Relaxed structures: Fm-3m YH2(110) on P63mc GaN(11-20)

3 cells of YH2(110) on 2 of GaN(11-20), with [001] along [0001]; the film is strained by +0.1% and −0.2% in the plane and +0.2% along its normal. The learned potential PET-MAD placed the film on the substrate, for up to three pairs of terminations. DFT then relaxed up to 6 Å on each side of the interface, with the rest of the substrate held and the rest of the film rigid, and the same atoms of each slab alone.

The interface (48 Ga, 42 H, 48 N and 21 Y atoms), relaxed in r2SCAN+rVV10:
159
Lattice="5.1828 0 0 0 11.0241 0 0 0 44.8" pbc="T T F"
N 3.25 0.934 7.048
N 0.658 4.575 7.048
N 3.25 6.446 7.048
N 0.658 10.087 7.048
Ga 5.057 0.725 7.276
Ga 2.465 4.783 7.274
Ga 5.057 6.237 7.276
Ga 2.465 10.295 7.274
N 0.642 1.835 8.635
Ga 2.592 1.857 8.596
N 3.233 3.675 8.635
Ga 5.181 3.653 8.596
N 0.642 7.347 8.635
Ga 2.592 7.369 8.596
N 3.233 9.187 8.635
Ga 5.181 9.165 8.596
N 3.223 0.927 10.224
N 0.632 4.583 10.224
N 3.223 6.439 10.224
N 0.632 10.095 10.224
Ga 5.177 0.911 10.252
Ga 2.586 4.6 10.252
Ga 5.177 6.424 10.252
Ga 2.586 10.112 10.252
N 0.639 1.837 11.819
Ga 2.591 1.837 11.819
Ga 0 3.675 11.819
N 3.23 3.675 11.819
N 0.639 7.349 11.819
Ga 2.591 7.349 11.819
Ga 0 9.187 11.819
N 3.23 9.187 11.819
Ga 0 0.919 13.41
N 3.23 0.919 13.41
N 0.639 4.593 13.41
Ga 2.591 4.593 13.41
Ga 0 6.431 13.41
N 3.23 6.431 13.41
N 0.639 10.105 13.41
Ga 2.591 10.105 13.41
N 0.639 1.837 15.001
Ga 2.591 1.837 15.001
Ga 0 3.675 15.001
N 3.23 3.675 15.001
N 0.639 7.349 15.001
Ga 2.591 7.349 15.001
Ga 0 9.187 15.001
N 3.23 9.187 15.001
Ga 0 0.919 16.593
N 3.23 0.919 16.593
N 0.639 4.593 16.593
Ga 2.591 4.593 16.593
Ga 0 6.431 16.593
N 3.23 6.431 16.593
N 0.639 10.105 16.593
Ga 2.591 10.105 16.593
N 0.639 1.837 18.184
Ga 2.591 1.837 18.184
Ga 0 3.675 18.184
N 3.23 3.675 18.184
N 0.639 7.349 18.184
Ga 2.591 7.349 18.184
Ga 0 9.187 18.184
N 3.23 9.187 18.184
N 3.237 0.906 19.745
Ga 0.005 0.908 19.774
N 0.638 4.595 19.777
Ga 2.59 4.596 19.768
Ga 0.002 6.437 19.781
N 3.234 6.424 19.76
N 0.636 10.096 19.794
Ga 2.588 10.096 19.771
Ga 2.59 1.85 21.288
Ga 2.59 7.343 21.329
N 0.644 1.828 21.367
N 3.22 3.686 21.368
Ga 5.175 3.669 21.355
N 0.642 7.351 21.375
N 3.227 9.171 21.355
Ga 5.179 9.19 21.414
N 3.281 0.857 22.822
N 3.253 6.433 22.922
Ga 2.564 10.08 22.935
Ga 0.039 0.89 22.998
N 0.613 4.609 22.955
Ga 2.562 4.606 22.981
Ga 0.021 6.454 22.998
N 0.615 10.076 23.05
Ga 2.594 1.859 24.208
Ga 5.037 3.639 24.431
Ga 2.605 7.514 24.36
N 0.718 1.929 24.516
N 3.157 3.625 24.543
N 0.699 7.251 24.612
N 3.148 9.306 24.578
Ga 5.082 9.149 24.809
H 3.292 6.882 25.791
H 3.086 1.167 25.913
H 0.273 4.376 26.095
Y 1.991 10.258 26.437
Y 1.767 2.815 26.625
Y 1.447 6.275 26.585
H 0.771 0.922 26.924
H 2.819 4.691 26.905
H 1.495 8.292 27.446
H 3.009 6.53 28.343
H 3.138 10.12 28.308
H 3.112 2.708 28.372
H 0.423 2.825 28.394
H 0.332 6.426 28.432
Y 4.47 8.355 28.419
H 0.586 10.147 28.369
Y 4.472 0.914 28.458
Y 4.255 4.618 28.508
H 3.09 0.958 30.24
Y 1.776 2.785 30.242
H 0.524 8.307 30.192
H 3.096 8.293 30.178
H 0.509 0.946 30.253
H 0.474 4.618 30.26
H 3.052 4.622 30.289
Y 1.778 6.43 30.286
Y 1.817 10.165 30.273
Y 4.381 0.948 32.075
H 0.494 2.785 32.075
H 3.085 2.785 32.075
Y 4.381 4.622 32.075
H 0.494 6.46 32.075
H 3.085 6.46 32.075
Y 4.381 8.297 32.075
H 0.494 10.134 32.075
H 3.085 10.134 32.075
H 0.477 0.949 33.91
H 3.103 0.948 33.911
Y 1.791 2.783 33.896
H 0.477 4.623 33.91
H 3.103 4.623 33.911
Y 1.791 6.458 33.896
H 0.477 8.298 33.91
H 3.103 8.298 33.911
Y 1.791 10.132 33.896
H 0.478 2.779 35.742
H 3.104 2.781 35.74
H 0.478 6.454 35.742
H 3.104 6.455 35.74
H 0.478 10.128 35.742
H 3.104 10.13 35.74
Y 4.383 0.941 35.796
Y 4.383 4.616 35.796
Y 4.383 8.29 35.796
Y 1.794 2.775 37.399
Y 1.794 6.45 37.399
Y 1.794 10.125 37.399
H 0.562 0.943 37.713
H 3.024 0.939 37.709
H 0.562 4.618 37.713
H 3.024 4.614 37.709
H 0.562 8.293 37.713
H 3.024 8.288 37.709

The strained slab of Fm-3m YH2(110) alone (42 H and 21 Y atoms), relaxed in r2SCAN+rVV10:
63
Lattice="5.1828 0 0 0 11.0241 0 0 0 25.6" pbc="T T F"
H 0.539 0.922 7.225
H 3.038 0.922 7.225
H 0.539 4.596 7.224
H 3.038 4.596 7.225
H 0.539 8.271 7.225
H 3.038 8.271 7.225
Y 1.788 2.759 7.493
Y 1.788 6.434 7.493
Y 1.788 10.108 7.493
Y 4.38 0.922 9.118
H 0.454 2.759 9.134
H 3.122 2.759 9.135
Y 4.379 4.597 9.118
H 0.454 6.434 9.134
H 3.122 6.434 9.135
Y 4.379 8.271 9.118
H 0.454 10.109 9.134
H 3.122 10.109 9.135
H 0.478 0.923 10.979
H 3.098 0.923 10.979
Y 1.788 2.76 10.973
H 0.478 4.598 10.979
H 3.098 4.598 10.979
Y 1.788 6.435 10.973
H 0.478 8.272 10.979
H 3.098 8.272 10.979
Y 1.788 10.11 10.973
Y 4.379 0.923 12.801
H 0.492 2.761 12.801
H 3.083 2.761 12.801
Y 4.379 4.598 12.801
H 0.492 6.436 12.801
H 3.083 6.436 12.801
Y 4.379 8.273 12.801
H 0.492 10.11 12.801
H 3.083 10.11 12.801
H 0.476 0.924 14.636
H 3.101 0.924 14.637
Y 1.789 2.759 14.623
H 0.476 4.599 14.636
H 3.101 4.599 14.637
Y 1.789 6.434 14.623
H 0.476 8.274 14.636
H 3.101 8.274 14.637
Y 1.789 10.108 14.623
Y 4.381 0.917 16.522
H 0.476 2.755 16.469
H 3.102 2.757 16.466
Y 4.381 4.592 16.522
H 0.476 6.429 16.469
H 3.102 6.431 16.466
Y 4.381 8.266 16.522
H 0.476 10.104 16.469
H 3.102 10.106 16.466
Y 1.792 2.751 18.126
Y 1.792 6.426 18.126
Y 1.792 10.101 18.126
H 0.56 0.919 18.44
H 3.022 0.915 18.435
H 0.56 4.594 18.44
H 3.022 4.589 18.435
H 0.56 8.268 18.44
H 3.022 8.264 18.435
